Relaxed surfaces of Pt4Sb2Te3Ge3 (P1)

Miller indices refer to the conventional cell with roughly a = 6.3 Å, b = 6.3 Å, c = 6.3 Å, alpha = 90.0°, beta = 90.0°, gamma = 90.0°. A slab's termination, or an adsorbate's site, needn't be the most stable one. Unless it was free, the lattice is the bulk crystal's, which may come from another functional.

A (100) slab (6 Ge, 8 Pt, 4 Sb and 6 Te atoms), relaxed in r2SCAN+rVV10 with the first 12 atoms held:
24
Lattice="6.3205 0 0 0.0578 6.3279 0 0 0 25.3114" pbc="T T F"
Ge 0.782 4.024 10.241
Ge 3.923 5.576 10.261
Pt 6.269 6.291 10.946
Pt 3.064 3.346 11.047
Te 2.326 0.827 11.802
Te 5.538 2.489 11.82
Sb 2.311 4.049 13.492
Te 5.526 5.641 13.528
Pt 3.005 0.096 14.36
Pt 6.305 3.176 14.37
Ge 0.709 0.858 15.082
Sb 3.877 2.465 15.098
Sb 1.968 4.017 7.038
Te 5.235 5.483 7.172
Pt 6.121 3.109 8.191
Pt 2.875 6.251 8.153
Sb 3.644 2.385 8.617
Ge 0.517 0.751 8.661
Ge 0.557 4.073 16.661
Ge 3.702 5.643 16.674
Pt 5.996 0.067 17.167
Pt 2.854 3.353 17.289
Te 2.011 0.892 18.179
Te 5.22 2.512 18.202

A (010) slab (6 Ge, 8 Pt, 4 Sb and 6 Te atoms), relaxed in r2SCAN+rVV10 with the first 12 atoms held:
24
Lattice="6.3205 0 0 -0.0577 6.3522 0 0 0 25.329" pbc="T T F"
Sb 2.253 2.33 10.262
Ge 0.667 5.431 10.257
Pt 2.948 6.231 10.942
Pt 6.247 3.2 11.143
Te 5.48 0.643 11.807
Sb 3.819 3.921 11.861
Te 2.268 0.61 13.468
Ge 0.651 3.889 13.468
Pt 2.947 3.16 14.223
Pt 6.095 6.097 14.324
Te 5.411 2.321 14.998
Ge 3.75 5.406 15.032
Te 2.241 0.887 7.048
Ge 0.834 4.28 7.485
Pt 2.965 3.322 7.975
Pt 6.196 0.014 8.126
Te 5.414 2.49 8.472
Ge 3.758 5.614 8.627
Sb 2.194 2.509 16.721
Ge 0.556 5.57 16.655
Pt 2.962 0.014 17.118
Pt 6.068 3.313 17.285
Te 5.347 0.864 18.184
Sb 3.807 4.21 18.334

A (001) slab (6 Ge, 8 Pt, 4 Sb and 6 Te atoms), relaxed in r2SCAN+rVV10 with the first 12 atoms held:
24
Lattice="6.3282 0 0 0.0595 6.3522 0 0 0 25.3138" pbc="T T F"
Sb 2.32 4.02 10.259
Te 5.541 5.71 10.288
Pt 2.956 0.119 10.996
Pt 6.266 3.159 10.997
Ge 0.719 0.913 11.827
Sb 3.889 2.428 11.854
Te 0.698 4.013 13.46
Te 3.85 5.722 13.485
Pt 6.31 0.25 14.172
Pt 3.156 3.178 14.269
Ge 2.242 0.962 15.021
Ge 5.467 2.474 15.021
Te 0.974 4.022 7.103
Te 4.125 5.662 7.103
Pt 0.136 0.147 8.039
Pt 3.346 3.188 8.046
Ge 2.431 0.897 8.634
Ge 5.657 2.442 8.642
Sb 2.496 4.018 16.731
Te 5.653 5.702 16.781
Pt 3.174 0.178 17.187
Pt 0.037 3.204 17.183
Ge 1.05 1.12 17.703
Sb 4.15 2.366 18.314

A (101) slab (9 Ge, 12 Pt, 6 Sb and 9 Te atoms), relaxed in r2SCAN+rVV10 with the first 18 atoms held:
36
Lattice="6.3282 0 0 0.0018 9.0017 0 0 0 28.673" pbc="T T F"
Sb 3.83 4.415 11.569
Te 0.638 6.671 11.6
Te 5.422 1.129 12.609
Pt 2.897 2.169 12.579
Ge 0.659 3.318 12.613
Pt 3.097 6.645 12.762
Ge 5.408 6.671 13.792
Sb 2.202 8.907 13.775
Pt 6.25 4.492 14.749
Te 3.731 3.383 14.878
Ge 2.182 5.595 14.853
Pt 6.148 8.812 14.905
Sb 3.772 8.893 16.029
Te 0.579 2.148 16.059
Pt 2.839 6.647 17.039
Te 5.364 5.607 17.069
Ge 0.601 7.796 17.073
Pt 3.037 2.121 17.222
Te 0.73 0.804 7.857
Pt 3.071 1.86 8.63
Sb 2.256 4.286 9.127
Ge 5.404 2.276 9.376
Te 3.819 7.801 10.202
Pt 6.249 0.078 10.391
Pt 6.296 4.285 10.495
Ge 2.219 0.872 10.647
Ge 5.274 2.134 18.219
Sb 2.201 4.432 18.373
Pt 6.164 0.018 19.15
Ge 2.164 0.87 19.165
Pt 6.053 4.213 19.249
Te 3.756 7.681 19.404
Sb 3.859 4.447 20.678
Ge 0.688 2.785 20.89
Pt 2.945 2.02 21.185
Te 5.294 0.952 21.685
